Relaxed structures: Cmcm NiB(010) on Fm-3m MgO(100)

5 cells of NiB(010) on 5 of MgO(100), with [102] along [01-3]; the film is strained by +1.8% and +0.0% in the plane and −0.5% along its normal. The learned potential PET-MAD placed the film on the substrate, for up to three pairs of terminations. DFT then relaxed up to 6 Å on each side of the interface, with the rest of the substrate held and the rest of the film rigid, and the same atoms of each slab alone.

The interface (30 B, 45 Mg, 30 Ni and 45 O atoms), relaxed in r2SCAN+rVV10:
150
Lattice="2.9591 5.9181 0 -5.9181 2.9591 0 0 0 43.2" pbc="T T F"
O -1.482 1.479 7.329
Mg -2.962 2.959 7.345
Mg -0.003 2.959 7.345
O -4.441 4.438 7.329
O -1.482 4.438 7.329
O 1.477 4.438 7.329
Mg -2.962 5.918 7.345
Mg -0.003 5.918 7.345
Mg 2.956 5.918 7.345
O -1.482 7.397 7.329
Mg -1.482 1.479 9.433
Mg -4.441 4.439 9.433
Mg -1.482 4.439 9.433
Mg 1.477 4.439 9.433
Mg -1.482 7.397 9.433
O -2.962 2.958 9.452
O -0.003 2.959 9.452
O -2.962 5.918 9.452
O -0.003 5.918 9.452
O 2.956 5.918 9.452
O -1.481 1.479 11.545
Mg -2.961 2.959 11.528
Mg -0.002 2.959 11.528
O -4.44 4.438 11.545
O -1.481 4.438 11.545
O 1.478 4.438 11.545
Mg -2.961 5.918 11.528
Mg -0.002 5.918 11.528
Mg 2.957 5.918 11.528
O -1.481 7.397 11.545
O 0 0 13.628
Mg -1.48 1.48 13.628
O -2.959 2.959 13.628
O 0 2.959 13.628
Mg -4.439 4.439 13.628
Mg -1.48 4.439 13.628
Mg 1.48 4.439 13.628
O -2.959 5.918 13.628
O 0 5.918 13.628
Mg -1.48 7.398 13.628
Mg 0 0 15.72
O -1.48 1.48 15.72
Mg -2.959 2.959 15.72
Mg 0 2.959 15.72
O -4.439 4.439 15.72
O -1.48 4.439 15.72
O 1.48 4.439 15.72
Mg -2.959 5.918 15.72
Mg 0 5.918 15.72
O -1.48 7.398 15.72
O 0 0 17.813
Mg -1.48 1.48 17.813
O -2.959 2.959 17.813
O 0 2.959 17.813
Mg -4.439 4.439 17.813
Mg -1.48 4.439 17.813
Mg 1.48 4.439 17.813
O -2.959 5.918 17.813
O 0 5.918 17.813
Mg -1.48 7.398 17.813
Mg 0 0 19.912
O -1.479 1.477 19.913
Mg -2.959 2.959 19.912
Mg 0 2.959 19.913
O -4.436 4.439 19.914
O -1.482 4.438 19.914
O 1.48 4.441 19.913
Mg -2.959 5.918 19.912
Mg 0 5.918 19.912
O -1.479 7.398 19.906
Mg -1.473 1.483 22.016
O -2.974 2.947 22.019
O 0 2.959 21.998
Mg -4.441 4.445 22.017
Mg -1.477 4.432 22.017
Mg 1.473 4.434 22.016
O -2.944 5.929 22.019
O -0.011 5.933 22.016
Mg -1.479 7.397 21.991
O -2.947 8.862 22.017
O -1.474 1.478 24.094
Mg -2.958 2.973 24.122
Mg 0 2.959 24.146
O -4.44 4.444 24.096
O -1.478 4.434 24.094
O 1.474 4.439 24.094
Mg -2.96 5.904 24.122
Mg 0.016 5.917 24.111
Mg 2.943 5.919 24.111
O -1.48 7.397 24.303
Ni -1.482 7.385 26.606
Ni -0.305 0.877 26.843
Ni 0.295 5.013 26.841
Ni -3.866 5.575 26.848
Ni -2.063 3.274 26.851
B -0.005 2.946 27.231
B -4.13 3.52 27.205
B -1.798 5.33 27.203
B 0.587 7.092 27.207
B -3.555 7.676 27.206
B -1.198 2.059 28.233
B 1.189 3.831 28.232
B -2.964 4.426 28.246
B -0.621 6.231 28.175
B -2.348 8.536 28.176
Ni -3.28 2.336 28.818
Ni -0.895 4.134 28.845
Ni -5.033 4.716 28.845
Ni 1.474 5.904 28.842
Ni -2.649 6.513 28.817
Ni -1.192 2.058 30.307
Ni 1.183 3.832 30.307
Ni -2.964 4.425 30.309
Ni -0.598 6.204 30.3
Ni -2.371 8.563 30.3
B -3.262 2.352 30.877
B -0.892 4.131 30.881
B -5.036 4.719 30.881
B 1.474 5.905 30.879
B -2.667 6.499 30.877
B -0.301 0.874 31.875
B -2.076 3.241 31.875
B 0.291 5.016 31.875
B -3.852 5.608 31.875
B -1.484 7.384 31.875
Ni -0.007 2.946 32.432
Ni -4.149 3.538 32.432
Ni 2.361 4.721 32.432
Ni -1.782 5.313 32.432
Ni 0.585 7.089 32.432
Ni -0.303 0.874 33.911
Ni -2.078 3.241 33.911
Ni 0.289 5.017 33.911
Ni -3.854 5.608 33.911
Ni -1.486 7.384 33.911
B -0.005 2.946 34.517
B -4.148 3.537 34.517
B -1.781 5.313 34.517
B 0.587 7.088 34.517
B -3.556 7.68 34.517
B -1.189 2.057 35.534
B 1.178 3.833 35.534
B -2.965 4.425 35.534
B -0.597 6.2 35.534
B -2.373 8.567 35.534
Ni 0.881 1.762 35.934
Ni -3.261 2.353 35.934
Ni -0.894 4.129 35.934
Ni 1.473 5.904 35.934
Ni -2.67 6.496 35.934

The strained slab of Cmcm NiB(010) alone (30 B and 30 Ni atoms), relaxed in r2SCAN+rVV10:
60
Lattice="2.9591 5.9181 0 -5.9181 2.9591 0 0 0 22.4" pbc="T T F"
Ni -0.3 0.873 6.641
Ni -2.075 3.24 6.641
Ni 0.292 5.015 6.641
Ni -3.851 5.607 6.641
Ni -1.484 7.383 6.641
B -0.004 2.944 7.019
B -4.146 3.536 7.019
B -1.779 5.311 7.019
B 0.588 7.087 7.019
B -3.555 7.678 7.019
B -1.188 2.056 8.037
B 1.18 3.832 8.037
B -2.963 4.423 8.037
B -0.596 6.199 8.037
B -2.371 8.566 8.037
Ni -3.259 2.352 8.661
Ni -0.892 4.127 8.661
Ni -5.034 4.719 8.661
Ni 1.476 5.903 8.661
Ni -2.667 6.495 8.661
Ni -1.187 2.056 10.127
Ni 1.18 3.831 10.127
Ni -2.963 4.423 10.127
Ni -0.595 6.199 10.127
Ni -2.371 8.566 10.127
B -3.259 2.352 10.703
B -0.892 4.128 10.703
B -5.035 4.719 10.703
B 1.476 5.903 10.703
B -2.667 6.495 10.703
B -0.299 0.872 11.697
B -2.075 3.239 11.697
B 0.292 5.015 11.697
B -3.85 5.606 11.697
B -1.483 7.382 11.697
Ni -0.005 2.944 12.255
Ni -4.148 3.536 12.255
Ni -1.781 5.311 12.255
Ni 0.587 7.087 12.255
Ni -3.556 7.679 12.255
Ni -0.301 0.872 13.733
Ni -2.077 3.24 13.733
Ni 0.29 5.015 13.733
Ni -3.852 5.607 13.733
Ni -1.485 7.382 13.733
B -0.004 2.944 14.339
B -4.147 3.536 14.339
B -1.779 5.311 14.339
B 0.588 7.087 14.339
B -3.555 7.678 14.339
B -1.188 2.056 15.357
B 1.179 3.831 15.357
B -2.963 4.423 15.357
B -0.596 6.198 15.357
B -2.371 8.566 15.357
Ni -3.26 2.352 15.757
Ni -0.893 4.127 15.757
Ni -5.035 4.719 15.757
Ni 1.475 5.903 15.757
Ni -2.668 6.495 15.757
